Relaxed structures: Fm-3m Au(111) on F-43m ZnS(111)B

7 cells of Au(111) on 4 of ZnS(111)B, with [12-3] along [10-1]; the film is strained by −1.3% and −1.3% in the plane and +1.8% along its normal. The learned potential PET-MAD placed the film on the substrate, for up to three pairs of terminations. DFT then relaxed up to 6 Å on each side of the interface, with the rest of the substrate held and the rest of the film rigid, and the same atoms of each slab alone.

The interface (35 Au, 32 S and 32 Zn atoms), relaxed in r2SCAN+rVV10:
99
Lattice="7.595 0 0 3.7975 6.5775 0 0 0 48" pbc="T T F"
Zn 5.695 1.235 6.655
Zn 3.918 4.321 6.654
Zn 7.482 4.325 6.655
S 3.657 2.116 6.754
S 7.733 2.116 6.755
S 9.497 5.485 6.799
S 5.697 5.645 6.758
Zn 3.785 2.186 9.075
Zn 7.609 2.187 9.076
Zn 5.697 5.496 9.078
Zn 9.496 5.483 9.176
S 0.006 0.004 9.904
S 3.794 0.004 9.903
S 1.9 3.284 9.904
S 5.697 3.288 9.888
Zn 0 0 12.222
Zn 3.798 0 12.222
Zn 1.899 3.289 12.222
Zn 5.696 3.289 12.222
S 1.899 1.096 12.997
S 5.696 1.096 12.997
S 3.798 4.385 12.997
S 7.595 4.385 12.997
Zn 1.899 1.096 15.322
Zn 5.696 1.096 15.322
Zn 3.798 4.385 15.322
Zn 7.595 4.385 15.322
S 3.798 2.192 16.098
S 7.595 2.192 16.098
S 5.696 5.481 16.098
S 9.494 5.481 16.098
Zn 3.798 2.192 18.423
Zn 7.595 2.192 18.423
Zn 5.696 5.481 18.423
Zn 9.494 5.481 18.423
S 0 0 19.198
S 3.798 0 19.198
S 1.899 3.289 19.198
S 5.696 3.289 19.198
Zn 0 0 21.524
Zn 3.798 0 21.524
Zn 1.899 3.289 21.524
Zn 5.696 3.289 21.524
S 1.899 1.096 22.299
S 5.696 1.096 22.299
S 3.798 4.385 22.299
S 7.595 4.385 22.299
Zn 1.9 1.099 24.574
Zn 5.708 1.074 24.643
Zn 3.771 4.39 24.643
Zn 7.612 4.41 24.643
S 3.775 2.166 25.36
S 7.633 2.189 25.361
S 5.684 5.519 25.359
S 9.495 5.484 25.524
Zn 3.681 2.087 27.685
Zn 7.751 2.149 27.686
Zn 5.657 5.643 27.682
S 5.697 3.293 27.912
Zn 9.498 5.487 27.914
S 7.597 0.064 28.675
S 1.952 3.266 28.67
S 7.543 6.551 28.666
Zn 5.71 3.29 30.042
Au 7.81 0.808 31.204
Au 2.472 2.735 31.196
Au 6.81 6.393 31.179
Au 9.499 5.505 31.726
Au 5.092 1.663 31.797
Au 7.423 3.614 31.799
Au 4.583 4.647 31.792
Au 1.928 1.093 33.505
Au 4.58 0.143 34.089
Au 6.85 2.009 34.079
Au 4.056 2.957 34.089
Au 9.017 3.873 34.076
Au 6.261 4.9 34.087
Au 3.561 5.847 34.088
Au 6.268 0.44 36.439
Au 3.556 1.38 36.439
Au 8.438 2.32 36.439
Au 5.726 3.259 36.439
Au 3.013 4.199 36.439
Au 7.896 5.138 36.439
Au 5.183 6.078 36.439
Au 7.897 0.759 38.858
Au 5.184 1.699 38.858
Au 2.472 2.639 38.858
Au 7.355 3.578 38.858
Au 4.642 4.518 38.858
Au 9.524 5.458 38.858
Au 6.812 6.397 38.858
Au 4.644 0.133 41.338
Au 1.931 1.072 41.338
Au 6.814 2.012 41.338
Au 4.101 2.952 41.338
Au 8.984 3.891 41.338
Au 6.271 4.831 41.338
Au 3.559 5.771 41.338

The slab of F-43m ZnS(111)B alone (32 S and 32 Zn atoms), relaxed in r2SCAN+rVV10:
64
Lattice="7.595 0 0 3.7975 6.5775 0 0 0 35.84" pbc="T T F"
Zn 5.695 1.235 6.572
Zn 3.918 4.321 6.571
Zn 7.482 4.325 6.573
S 3.657 2.116 6.671
S 7.733 2.116 6.672
S 9.497 5.485 6.716
S 5.697 5.645 6.675
Zn 3.785 2.186 8.992
Zn 7.609 2.187 8.993
Zn 5.697 5.496 8.995
Zn 9.496 5.483 9.093
S 0.006 0.004 9.821
S 3.794 0.004 9.821
S 1.9 3.284 9.821
S 5.697 3.288 9.805
Zn 0 0 12.139
Zn 3.798 0 12.139
Zn 1.899 3.289 12.139
Zn 5.696 3.289 12.139
S 1.899 1.096 12.914
S 5.696 1.096 12.914
S 3.798 4.385 12.914
S 7.595 4.385 12.914
Zn 1.899 1.096 15.239
Zn 5.696 1.096 15.239
Zn 3.798 4.385 15.239
Zn 7.595 4.385 15.239
S 3.798 2.192 16.015
S 7.595 2.192 16.015
S 5.696 5.481 16.015
S 9.494 5.481 16.015
Zn 3.798 2.192 18.34
Zn 7.595 2.192 18.34
Zn 5.696 5.481 18.34
Zn 9.494 5.481 18.34
S 0 0 19.115
S 3.798 0 19.115
S 1.899 3.289 19.115
S 5.696 3.289 19.115
Zn 0 0 21.441
Zn 3.798 0 21.441
Zn 1.899 3.289 21.441
Zn 5.696 3.289 21.441
S 1.899 1.096 22.216
S 5.696 1.096 22.216
S 3.798 4.385 22.216
S 7.595 4.385 22.216
Zn 1.917 1.106 24.543
Zn 5.674 1.106 24.543
Zn 3.796 4.36 24.543
Zn 7.594 4.383 24.539
S 7.593 2.187 25.268
S 5.691 5.481 25.268
S 9.495 5.481 25.268
S 3.795 2.191 25.443
Zn 7.591 2.033 27.565
Zn 5.557 5.555 27.565
Zn 9.626 5.557 27.565
Zn 3.792 2.189 27.822
S 5.753 3.32 28.465
S 9.428 3.321 28.463
S 7.591 6.504 28.464
S 11.389 6.574 28.551
Zn 7.59 4.382 29.268

The strained slab of Fm-3m Au(111) alone (35 Au atoms), relaxed in r2SCAN+rVV10:
35
Lattice="7.595 0 0 3.7975 6.5775 0 0 0 23.04" pbc="T T F"
Au 7.878 0.802 6.679
Au 5.166 1.742 6.679
Au 2.454 2.681 6.678
Au 7.336 3.621 6.679
Au 4.623 4.561 6.679
Au 9.506 5.501 6.679
Au 6.793 6.44 6.677
Au 4.63 0.171 9.128
Au 1.918 1.111 9.129
Au 6.8 2.051 9.128
Au 4.087 2.99 9.128
Au 8.97 3.93 9.128
Au 6.258 4.869 9.128
Au 3.545 5.809 9.128
Au 6.261 0.478 11.523
Au 3.549 1.417 11.523
Au 8.431 2.357 11.523
Au 5.719 3.297 11.523
Au 3.006 4.236 11.523
Au 7.889 5.176 11.523
Au 5.176 6.116 11.523
Au 7.89 0.797 13.942
Au 5.177 1.737 13.942
Au 2.465 2.676 13.942
Au 7.347 3.616 13.942
Au 4.635 4.556 13.942
Au 9.517 5.495 13.942
Au 6.805 6.435 13.942
Au 4.637 0.17 16.421
Au 1.924 1.11 16.421
Au 6.807 2.05 16.421
Au 4.094 2.989 16.421
Au 8.977 3.929 16.421
Au 6.264 4.869 16.421
Au 3.552 5.808 16.421

The interface (35 Au, 32 S and 32 Zn atoms), relaxed in r2SCAN+rVV10:
99
Lattice="7.595 0 0 3.7975 6.5775 0 0 0 50.4" pbc="T T F"
S 5.033 0.703 6.901
Zn 3.96 1.877 8.494
Zn 9.3 5.765 8.503
Zn 7.683 2.244 9.201
S 2.047 3.372 9.257
Zn 5.662 5.463 9.469
S 7.522 0.006 9.598
S 5.664 3.227 9.595
S 7.532 6.544 9.868
Zn 1.961 3.324 11.685
Zn 7.583 0.013 11.948
Zn 5.701 3.275 11.946
Zn 7.558 6.557 12.124
S 5.692 1.096 12.735
S 1.864 1.172 12.695
S 7.644 4.317 12.694
S 3.797 4.386 12.675
Zn 1.899 1.096 15.026
Zn 5.696 1.096 15.026
Zn 3.798 4.385 15.026
Zn 7.595 4.385 15.026
S 3.798 2.192 15.801
S 7.595 2.192 15.801
S 5.696 5.481 15.801
S 9.494 5.481 15.801
Zn 3.798 2.192 18.127
Zn 7.595 2.192 18.127
Zn 5.696 5.481 18.127
Zn 9.494 5.481 18.127
S 0 0 18.902
S 3.798 0 18.902
S 1.899 3.289 18.902
S 5.696 3.289 18.902
Zn 0 0 21.227
Zn 3.798 0 21.227
Zn 1.899 3.289 21.227
Zn 5.696 3.289 21.227
S 1.899 1.096 22.003
S 5.696 1.096 22.003
S 3.798 4.385 22.003
S 7.595 4.385 22.003
Zn 1.899 1.096 24.328
Zn 5.696 1.096 24.328
Zn 3.798 4.385 24.328
Zn 7.595 4.385 24.328
S 3.798 2.192 25.103
S 7.595 2.192 25.103
S 5.696 5.481 25.103
S 9.494 5.481 25.103
Zn 3.81 2.216 27.432
Zn 7.574 2.194 27.434
Zn 5.712 5.453 27.425
Zn 9.492 5.463 27.426
S 3.801 0.012 28.161
S 9.482 3.272 28.216
S 3.809 6.56 28.154
S 5.698 3.288 28.259
Zn 3.84 0.022 30.461
Zn 9.461 3.329 30.537
Zn 3.798 6.524 30.45
Zn 5.698 3.283 30.634
S 5.749 1.06 31.292
S 7.582 4.456 31.334
S 3.769 4.374 31.353
Au 1.889 1.05 31.735
Au 6.24 0.479 33.743
Au 3.135 4.267 33.772
Au 7.813 5.146 33.755
Au 3.512 1.391 33.919
Au 8.43 2.316 33.914
Au 5.75 3.26 33.96
Au 7.885 0.68 36.138
Au 9.511 5.426 36.069
Au 6.773 6.325 36.149
Au 2.468 2.618 36.232
Au 4.619 4.511 36.201
Au 5.174 1.637 36.251
Au 7.356 3.547 36.256
Au 4.64 0.061 38.587
Au 1.928 1 38.587
Au 6.81 1.94 38.587
Au 4.098 2.88 38.587
Au 8.98 3.819 38.587
Au 6.268 4.759 38.587
Au 3.555 5.698 38.587
Au 6.269 0.38 41.006
Au 3.557 1.319 41.006
Au 8.439 2.259 41.006
Au 5.726 3.199 41.006
Au 3.014 4.138 41.006
Au 7.896 5.078 41.006
Au 5.184 6.018 41.006
Au 7.898 0.693 43.486
Au 5.186 1.633 43.486
Au 2.473 2.572 43.486
Au 7.356 3.512 43.486
Au 4.643 4.452 43.486
Au 9.526 5.391 43.486
Au 6.813 6.331 43.486

The slab of F-43m ZnS(111)B alone (32 S and 32 Zn atoms), relaxed in r2SCAN+rVV10:
64
Lattice="7.595 0 0 3.7975 6.5775 0 0 0 38.4" pbc="T T F"
S 5.033 0.703 6.944
Zn 3.96 1.877 8.538
Zn 9.3 5.765 8.546
Zn 7.683 2.244 9.245
S 2.047 3.372 9.301
Zn 5.662 5.463 9.513
S 7.522 0.006 9.642
S 5.664 3.227 9.639
S 7.532 6.544 9.912
Zn 1.961 3.324 11.729
Zn 7.583 0.013 11.992
Zn 5.701 3.275 11.99
Zn 7.558 6.557 12.168
S 1.864 1.172 12.739
S 7.644 4.317 12.738
S 3.797 4.386 12.719
S 5.692 1.096 12.778
Zn 1.899 1.096 15.07
Zn 5.696 1.096 15.07
Zn 3.798 4.385 15.07
Zn 7.595 4.385 15.07
S 3.798 2.192 15.845
S 7.595 2.192 15.845
S 5.696 5.481 15.845
S 9.494 5.481 15.845
Zn 3.798 2.192 18.171
Zn 7.595 2.192 18.171
Zn 5.696 5.481 18.171
Zn 9.494 5.481 18.171
S 0 0 18.946
S 3.798 0 18.946
S 1.899 3.289 18.946
S 5.696 3.289 18.946
Zn 0 0 21.271
Zn 3.798 0 21.271
Zn 1.899 3.289 21.271
Zn 5.696 3.289 21.271
S 1.899 1.096 22.046
S 5.696 1.096 22.046
S 3.798 4.385 22.046
S 7.595 4.385 22.046
Zn 1.899 1.096 24.372
Zn 5.696 1.096 24.372
Zn 3.798 4.385 24.372
Zn 7.595 4.385 24.372
S 3.798 2.192 25.147
S 7.595 2.192 25.147
S 5.696 5.481 25.147
S 9.494 5.481 25.147
Zn 3.814 2.203 27.476
Zn 7.574 2.203 27.476
Zn 5.694 5.458 27.476
Zn 9.491 5.48 27.458
S 5.694 3.288 28.226
S 0.013 0.008 28.256
S 3.779 0.008 28.256
S 1.896 3.27 28.257
Zn 9.489 3.751 30.522
Zn 7.991 6.346 30.521
Zn 10.987 6.345 30.522
Zn 5.691 3.288 30.567
S 5.692 1.142 31.462
S 3.833 4.361 31.461
S 7.549 4.361 31.462
